Relaxed surfaces of CuNi2O4 (I41/amd)

Miller indices refer to the conventional cell with roughly a = 5.9 Å, c = 7.7 Å. A slab's termination, or an adsorbate's site, needn't be the most stable one. Unless it was free, the lattice is the bulk crystal's, which may come from another functional.

A (001) slab (6 Cu, 12 Ni and 24 O atoms, net moment 6 μB), relaxed in r2SCAN with the first 14 atoms held:
42
Lattice="5.6785 0 0 0 5.6785 0 0 0 25.6233" pbc="T T F"
Cu 2.839 4.259 11.209
O 1.277 1.42 12.142
O 4.401 1.42 12.142
Ni 0 0 12.244
Ni 0 2.839 12.244
O 1.277 4.259 12.345
O 4.401 4.259 12.345
Cu 2.839 1.42 13.278
O 0 2.982 14.212
O 0 5.536 14.212
Ni 1.42 4.259 14.313
Ni 4.259 4.259 14.313
O 2.839 2.982 14.414
O 2.839 5.536 14.414
Cu 0 1.42 7.6
O 1.621 4.259 8.007
O 4.057 4.259 8.007
O 1.673 1.42 8.094
O 4.006 1.42 8.094
Ni 2.839 2.892 8.13
Ni 2.839 5.626 8.13
Cu 0 4.259 8.978
O 2.839 0.158 10.11
O 2.839 2.681 10.11
O 0 0.145 10.22
Ni 1.426 1.42 10.171
Ni 4.253 1.42 10.171
O 0 2.694 10.22
Cu 0 1.42 15.257
O 1.599 1.42 16.293
O 4.079 1.42 16.293
Ni 2.839 2.841 16.331
O 1.572 4.259 16.317
O 4.107 4.259 16.317
Ni 2.839 5.677 16.331
Cu 0 4.259 17.605
O 2.839 0.197 18.186
O 2.839 2.642 18.186
Ni 1.407 1.42 18.273
Ni 4.272 1.42 18.273
O 0 0.233 18.427
O 0 2.606 18.427

A (001) slab (12 Cu, 24 Ni and 48 O atoms, net moment 12 μB), relaxed in r2SCAN:
84
Lattice="8.0307 0 0 0 8.0307 0 0 0 26.5567" pbc="T T F"
Cu 1.004 1.004 7.723
O 5.898 0.188 8.062
O 4.14 1.82 8.062
O 7.816 2.223 8.117
O 1.819 4.14 8.058
O 0.188 5.898 8.058
O 2.223 7.815 8.117
Ni 5.957 2.032 8.198
Ni 8.006 4.082 8.196
Ni 2.032 5.957 8.196
Ni 4.081 8.007 8.198
O 6.115 3.922 8.309
O 3.923 6.116 8.309
Cu 2.976 2.979 8.94
Cu 7.062 7.059 8.94
Ni 8.013 2.024 10.206
O 6.12 2.146 10.178
O 7.891 3.922 10.176
Ni 6.009 4.027 10.165
O 4.121 4.126 10.183
O 5.917 5.912 10.183
Ni 4.029 6.011 10.165
O 2.148 6.116 10.176
O 3.918 7.893 10.178
Ni 2.025 8.014 10.206
O 0.103 0.092 10.257
O 1.904 1.915 10.257
Cu 5.019 1.004 11.277
Cu 1.004 5.019 11.268
O 5.912 4.114 12.073
O 4.127 5.924 12.073
Ni 0.002 0 12.242
O 1.899 0.119 12.185
O 0.108 1.889 12.185
Ni 2.005 2.007 12.242
Ni 4.007 4.008 12.209
Ni 6.031 6.03 12.209
O 3.897 2.114 12.329
O 6.141 7.924 12.329
O 2.114 3.903 12.353
O 7.924 6.136 12.353
Cu 7.006 3.012 13.278
Cu 3.033 7.027 13.278
O 2.114 2.12 14.203
O 3.897 3.909 14.228
O 6.141 6.129 14.228
O 7.924 7.918 14.203
Ni 4.007 2.015 14.347
Ni 2.005 4.016 14.315
Ni 0.002 6.023 14.315
Ni 6.031 8.023 14.347
O 0.108 4.134 14.372
O 1.899 5.904 14.372
O 4.127 0.099 14.483
O 5.912 1.909 14.483
Cu 1.004 1.004 15.289
Cu 5.019 5.019 15.28
O 1.904 4.108 16.3
O 0.103 5.931 16.3
Ni 4.029 0.012 16.392
O 5.917 0.111 16.373
O 4.121 1.897 16.373
Ni 6.009 1.996 16.392
O 7.891 2.101 16.381
O 6.12 3.877 16.379
Ni 8.013 3.999 16.35
Ni 2.025 6.039 16.35
O 3.918 6.161 16.379
O 2.148 7.938 16.381
Cu 2.976 3.044 17.616
Cu 7.062 6.994 17.616
O 6.115 2.101 18.247
O 3.923 7.938 18.247
Ni 2.032 0.066 18.36
Ni 8.006 1.941 18.36
O 7.816 3.8 18.439
Ni 5.957 3.991 18.359
Ni 4.081 6.047 18.359
O 2.223 6.238 18.439
O 0.188 0.125 18.499
O 1.819 1.883 18.499
O 4.14 4.203 18.494
O 5.898 5.835 18.494
Cu 1.004 5.019 18.834

A (103) slab (10 Cu, 20 Ni and 40 O atoms, net moment 10 μB), relaxed in r2SCAN with the first 24 atoms held:
70
Lattice="5.6785 0 0 2.8393 9.4701 0 0 0 26.5489" pbc="T T F"
Ni 1.42 3.245 11.504
O 2.697 1.924 12.034
O 5.821 1.924 12.034
O 7.098 6.531 12.096
O 4.259 6.62 12.278
Cu 7.098 8.433 12.435
Ni 1.42 0.692 12.745
Ni 2.839 5.427 12.745
Ni 5.679 5.427 12.745
Cu 4.259 2.421 13.055
O 1.42 4.233 13.212
O 4.259 4.322 13.395
O 2.982 8.929 13.457
O 5.536 8.929 13.457
Ni 4.259 7.608 13.986
O 2.982 6.287 14.515
O 5.536 6.287 14.515
O 1.42 1.424 14.578
O 4.259 1.512 14.76
Cu 1.42 3.325 14.917
Ni 2.839 0.319 15.227
Ni 5.679 0.319 15.227
Ni 4.259 5.054 15.227
Cu 7.098 6.783 15.537
O 2.751 2.324 6.988
O 4.295 7.166 7.125
O 7.113 7.34 7.442
Ni 4.053 1.4 7.752
Cu 4.155 8.888 7.769
Ni 2.891 6.193 7.857
Ni 5.674 6.178 7.852
Cu 1.865 3.277 8.172
O 4.279 5.025 8.216
O 5.45 0.219 8.391
O 2.915 0.041 8.494
O 7.127 5.082 8.493
Ni 7.089 8.323 9.039
O 4.233 2.173 9.563
O 2.698 7.078 9.648
O 5.848 7.038 9.662
O 1.427 2.332 9.791
Cu 4.272 4.095 9.884
Ni 2.826 1.066 10.239
Ni 5.656 1.087 10.212
Ni 7.112 5.8 10.301
Cu 4.273 7.58 10.64
O 7.081 9.308 10.675
O 4.235 9.469 10.908
O 2.709 4.562 10.971
O 5.829 4.555 10.965
O 4.279 8.598 15.725
O 5.504 3.801 15.843
O 7.115 8.679 15.823
O 2.965 3.823 15.947
Ni 4.247 2.503 16.459
O 3.015 1.134 17.041
O 5.523 1.213 17.01
O 4.26 5.763 17.038
O 7.051 5.796 17.23
Cu 4.406 7.811 17.551
Cu 1.452 1.891 17.683
Ni 5.659 4.622 17.666
Ni 2.824 4.658 17.704
Ni 7.167 9.396 17.687
O 4.244 3.48 18.08
O 1.381 3.612 18.311
O 6.046 8.116 18.375
O 2.799 8.318 18.376
Ni 7.395 6.896 18.715
O 2.804 5.632 19.23

A (103) slab (10 Cu, 20 Ni and 40 O atoms, net moment 10 μB), relaxed in r2SCAN with the first 24 atoms held:
70
Lattice="5.7666 0 0 -2.6212 9.5328 0 0 0 26.2778" pbc="T T F"
Ni 2.796 0.769 11.409
O -1.168 8.951 11.926
O 1.43 8.954 11.924
O 2.881 4.056 11.985
O -0.003 4.141 12.168
Cu 2.927 5.958 12.32
Ni 1.398 2.921 12.623
Ni 4.281 2.921 12.623
Ni 0.087 7.688 12.623
Cu 3.014 9.418 12.927
O 2.799 1.702 13.079
O -0.085 1.786 13.261
O -1.255 6.422 13.322
O 1.343 6.425 13.321
Ni 0 5.074 13.837
O 1.255 3.726 14.352
O 4.424 3.723 14.354
O 0.085 8.362 14.413
O 2.968 8.446 14.595
Cu 2.752 0.73 14.748
Ni -0.087 2.46 15.051
Ni -1.398 7.227 15.051
Ni 1.485 7.227 15.051
Cu 2.84 4.19 15.355
O 1.577 9.47 6.933
O 0.034 4.801 7.134
O 2.915 4.943 7.404
Ni 2.826 8.483 7.702
Ni 1.441 3.796 7.816
Ni 4.385 3.804 7.817
Cu 0.013 6.529 7.8
Cu 3.308 0.87 8.134
O 0.028 2.648 8.177
O 2.913 2.686 8.435
O -1.59 7.257 8.381
O 1.631 7.17 8.451
Ni 2.924 5.92 9.001
O 2.989 9.253 9.522
O 1.651 4.646 9.615
O 4.183 4.649 9.619
O 0.185 9.416 9.709
Cu -0.029 1.645 9.799
Ni -1.353 8.15 10.147
Ni 2.889 3.367 10.225
Ni 1.548 8.136 10.168
Cu 0.029 5.148 10.548
O 2.917 6.896 10.625
O 0.088 7.053 10.799
O 1.562 2.123 10.859
O 4.149 2.106 10.884
O 0.041 6.029 15.547
O 1.122 1.16 15.649
O 2.911 6.093 15.604
O 4.332 1.214 15.739
Ni 2.972 9.41 16.259
O -0.107 3.13 16.847
O 1.682 8.038 16.806
O -1.551 8.059 16.812
O 2.72 3.153 17.019
Cu 0.118 5.245 17.369
Cu 0.076 8.765 17.434
Ni 1.305 1.983 17.459
Ni 4.191 2.02 17.49
Ni 2.965 6.795 17.469
O -0.144 0.848 17.868
O 2.728 0.961 18.063
O 1.795 5.532 18.126
O -1.524 5.677 18.166
Ni 3.119 4.276 18.47
O 4.156 2.99 19.014
